Relaxed point defects in BaGe4O9 (P321)

Each is one defect in a periodic cell, named by the atoms that it adds and removes. Nearby atoms may have rearranged, and its site needn't be the most stable one. Unless it was free, the lattice is the bulk crystal's, which may come from another functional.

Al in place of one Ge atom (AlBa6Ge23O54, charge +1, atomic moments summing to 1.7 μB), loosely relaxed in HSE06:
84
Lattice="0 0 -9.5087 5.8248 -10.0889 0 -5.8248 -10.0889 0" pbc="T T T"
Ba 3.894 -13.423 -9.475
Ge 0.012 -13.478 -9
O 1.361 -5.961 -8.968
O -0.013 -8.237 -8.947
O -1.291 -5.915 -8.945
O -0.083 -18.697 -8.443
O -4.432 -10.791 -8.378
O 4.553 -11.028 -8.334
O -3.263 -7.964 -8.081
O 2.684 -8.977 -8.048
O 0.666 -3.242 -8.043
O -0.109 -15.016 -7.923
O 1.383 -12.784 -7.922
O -1.284 -12.607 -7.94
Ge 1.012 -8.575 -7.573
Ge -2.102 -6.683 -7.6
Ge 1.113 -4.929 -7.584
Ge -4.774 -8.275 -7.162
O -3.001 -14.973 -7.113
O 0.181 -10.094 -7.145
Ge 3.691 -10.127 -7.115
O -3.015 -5.229 -7.148
Ge 1.045 -1.862 -6.989
Ge 1.1 -15.271 -6.68
Ge -2.084 -13.517 -6.673
Ge 0.99 -11.614 -6.676
O -1.282 -7.576 -6.335
O 1.38 -7.392 -6.333
O -0.098 -5.162 -6.343
O 0.628 -16.935 -6.195
O -3.251 -12.256 -6.141
O 2.645 -11.206 -6.15
O -4.45 -9.602 -6.013
O 4.575 -9.214 -5.896
O -0.165 -1.593 -5.769
O -1.304 -14.28 -5.311
O 1.337 -14.208 -5.315
O -0.063 -11.945 -5.323
Ge -0.01 -6.704 -5.268
Ba -1.927 -10.084 -4.76
Ge 5.777 -10.091 -4.756
Ba 3.834 -6.745 -4.821
Ba 3.834 -13.44 -4.692
Ge -0.009 -13.478 -4.246
O -0.063 -8.235 -4.188
O 1.336 -5.972 -4.198
O -1.304 -5.9 -4.204
O -0.163 -18.589 -3.743
O 4.578 -10.97 -3.613
O -4.448 -10.58 -3.504
O 2.645 -8.977 -3.361
O -3.25 -7.923 -3.375
O 0.626 -3.246 -3.315
O -0.099 -15.02 -3.17
O 1.38 -12.79 -3.178
O -1.281 -12.605 -3.18
Ge 0.99 -8.566 -2.835
Ge -2.084 -6.663 -2.842
Ge 1.1 -4.911 -2.833
Ge 1.048 -18.319 -2.525
O -3.015 -14.951 -2.366
Ge -4.772 -11.904 -2.353
O 0.182 -10.087 -2.364
Ge 3.693 -10.055 -2.396
O -3 -5.205 -2.402
Ge 1.114 -15.253 -1.93
Ge -2.1 -13.498 -1.915
Ge 1.015 -11.605 -1.939
O -1.285 -7.574 -1.574
O 1.383 -7.399 -1.588
O -0.109 -5.167 -1.59
O 0.669 -16.94 -1.469
O 2.688 -11.206 -1.464
O -3.26 -12.216 -1.436
O 4.553 -9.155 -1.176
O -4.432 -9.389 -1.135
O -0.075 -1.481 -1.066
O -1.289 -14.265 -0.57
O -0.011 -11.945 -0.565
O 1.361 -14.221 -0.545
Ge 0.011 -6.705 -0.512
Ba -1.807 -10.087 -0.001
Al 5.61 -10.089 0
Ba 3.891 -6.762 -0.033

Al in place of one Ge atom (AlBa6Ge23O54, atomic moments summing to 0.8 μB), loosely relaxed in HSE06:
84
Lattice="0 0 -9.5087 5.8248 -10.0889 0 -5.8248 -10.0889 0" pbc="T T T"
Ba 3.905 -13.391 -9.489
Ge -0.009 -13.461 -9.006
O 1.368 -5.974 -8.959
O -0.017 -8.242 -8.945
O -1.288 -5.914 -8.946
O -0.133 -18.679 -8.414
O 4.6 -10.999 -8.377
O -4.413 -10.795 -8.367
O -3.275 -7.93 -8.079
O 2.696 -8.969 -8.044
O 0.664 -3.267 -8.048
O -0.104 -15.008 -7.928
O 1.37 -12.778 -7.928
O -1.301 -12.608 -7.934
Ge 1.022 -8.575 -7.577
Ge -2.101 -6.67 -7.595
Ge 1.116 -4.944 -7.573
Ge 1.031 -18.345 -7.175
O 2.816 -15.298 -7.147
O 0.193 -10.083 -7.126
Ge 3.754 -10.113 -7.145
O 2.827 -4.903 -7.102
Ge 1.028 -1.869 -7.008
Ge 1.104 -15.251 -6.681
Ge -2.095 -13.523 -6.671
Ge 1.014 -11.599 -6.68
O -1.287 -7.571 -6.331
O 1.376 -7.382 -6.339
O -0.102 -5.165 -6.332
O 0.641 -16.915 -6.184
O 2.681 -11.202 -6.193
O -3.28 -12.284 -6.139
O -4.441 -9.591 -6.046
O 4.583 -9.205 -5.872
O -0.205 -1.58 -5.817
O -1.294 -14.269 -5.31
O 1.349 -14.194 -5.313
O -0.043 -11.93 -5.326
Ge -0.008 -6.709 -5.258
Ba -1.951 -10.088 -4.783
Ba 3.855 -13.43 -4.681
Ge 5.801 -10.102 -4.748
Ba 3.889 -6.754 -4.747
Ge 0.003 -13.457 -4.246
O -0.052 -8.248 -4.197
O 1.337 -5.979 -4.188
O -1.316 -5.92 -4.192
O -0.102 -18.632 -3.694
O -4.421 -10.718 -3.669
O 4.573 -10.983 -3.609
O 2.647 -8.99 -3.358
O -3.269 -7.953 -3.309
O 0.617 -3.244 -3.302
O -0.096 -14.994 -3.173
O 1.388 -12.757 -3.188
O -1.271 -12.592 -3.175
Ge 0.995 -8.569 -2.835
Ge -2.111 -6.683 -2.834
Ge 1.101 -4.893 -2.835
O -3.004 -14.952 -2.389
Ge -4.79 -11.853 -2.356
O 0.17 -10.08 -2.368
Ge 3.704 -10.063 -2.382
Ge -4.769 -8.325 -2.373
O -3.01 -5.216 -2.384
Ge 1.098 -15.272 -1.92
Ge -2.111 -13.49 -1.922
Ge 0.998 -11.598 -1.931
O -1.269 -7.573 -1.577
O 1.395 -7.411 -1.581
O -0.091 -5.173 -1.58
O 0.618 -16.926 -1.461
O -3.274 -12.219 -1.45
O 2.666 -11.19 -1.449
O 4.55 -9.144 -1.177
O -4.431 -9.509 -1.138
O -0.138 -1.541 -1.082
O -1.314 -14.256 -0.564
O 1.341 -14.195 -0.562
O -0.043 -11.925 -0.565
Ge 0.02 -6.708 -0.509
Al 5.729 -10.058 -0.068
Ba -1.918 -10.018 -0.12
Ba 3.914 -6.783 -0.016

Al in place of one Ge atom (AlBa6Ge23O54, charge -1), loosely relaxed in HSE06:
84
Lattice="0 0 -9.5087 5.8248 -10.0889 0 -5.8248 -10.0889 0" pbc="T T T"
Ge 0 -13.454 -9.015
O -0.049 -8.26 -8.935
O 1.354 -6.007 -8.933
O -1.299 -5.918 -8.933
O -0.177 -18.645 -8.386
O 4.589 -11.014 -8.384
O -4.405 -10.703 -8.387
O 2.682 -8.986 -8.058
O -3.293 -7.919 -8.057
O 0.611 -3.279 -8.058
O -0.085 -14.998 -7.948
O 1.38 -12.76 -7.943
O -1.292 -12.607 -7.944
Ge 1.015 -8.581 -7.582
Ge -2.111 -6.677 -7.58
Ge 1.098 -4.924 -7.581
Ge 1.017 -18.391 -7.154
Ge -4.787 -11.863 -7.156
Ge 3.771 -10.107 -7.153
O 0.187 -10.088 -7.124
O -3.003 -5.207 -7.124
O 2.817 -4.885 -7.124
Ge 1.099 -15.261 -6.682
Ge -2.118 -13.499 -6.68
Ge 1.018 -11.598 -6.68
O -1.288 -7.579 -6.319
O 1.382 -7.418 -6.321
O -0.091 -5.186 -6.318
O 0.616 -16.905 -6.2
O -3.3 -12.259 -6.2
O 2.684 -11.196 -6.2
O -4.42 -9.451 -5.871
O 4.569 -9.194 -5.87
O -0.151 -1.536 -5.872
O -1.301 -14.258 -5.33
O 1.348 -14.176 -5.33
O -0.045 -11.921 -5.326
Ge 0.002 -6.729 -5.25
Ba -1.994 -10.089 -4.76
Ba 3.91 -6.774 -4.758
Ba -1.912 -3.321 -4.758
Ge 0.001 -0.002 -4.76
Ge 0 -13.453 -4.259
O -0.044 -8.26 -4.182
O 1.35 -6.004 -4.18
O -1.3 -5.923 -4.18
O -0.144 -18.643 -3.65
O 4.567 -10.985 -3.651
O -4.42 -10.734 -3.651
O 2.685 -8.988 -3.311
O -3.296 -7.921 -3.312
O 0.614 -3.275 -3.314
O -0.091 -14.996 -3.193
O 1.381 -12.763 -3.188
O -1.29 -12.603 -3.19
Ge 1.02 -8.584 -2.83
Ge -2.116 -6.681 -2.829
Ge 1.099 -4.918 -2.83
O 2.818 -15.294 -2.386
O -3.004 -14.973 -2.385
O 0.186 -10.092 -2.384
Ge 3.774 -10.079 -2.359
Ge -4.785 -8.319 -2.361
Ge 1.014 -1.787 -2.362
Ge 1.099 -15.258 -1.93
Ge -2.115 -13.501 -1.929
Ge 1.015 -11.598 -1.928
O -1.293 -7.573 -1.564
O 1.38 -7.424 -1.564
O -0.083 -5.183 -1.562
O 0.615 -16.905 -1.455
O -3.299 -12.259 -1.454
O 2.684 -11.196 -1.453
O -4.404 -9.489 -1.138
O 4.595 -9.162 -1.137
O -0.192 -1.531 -1.141
O -1.303 -14.26 -0.576
O 1.351 -14.177 -0.577
O -0.046 -11.92 -0.573
Ge 0.001 -6.727 -0.495
Ba -2.04 -10.089 -0.002
Ba 3.932 -6.814 -0.001
Ba -1.889 -3.282 -0.001
Al 0.001 -0.001 -0.003
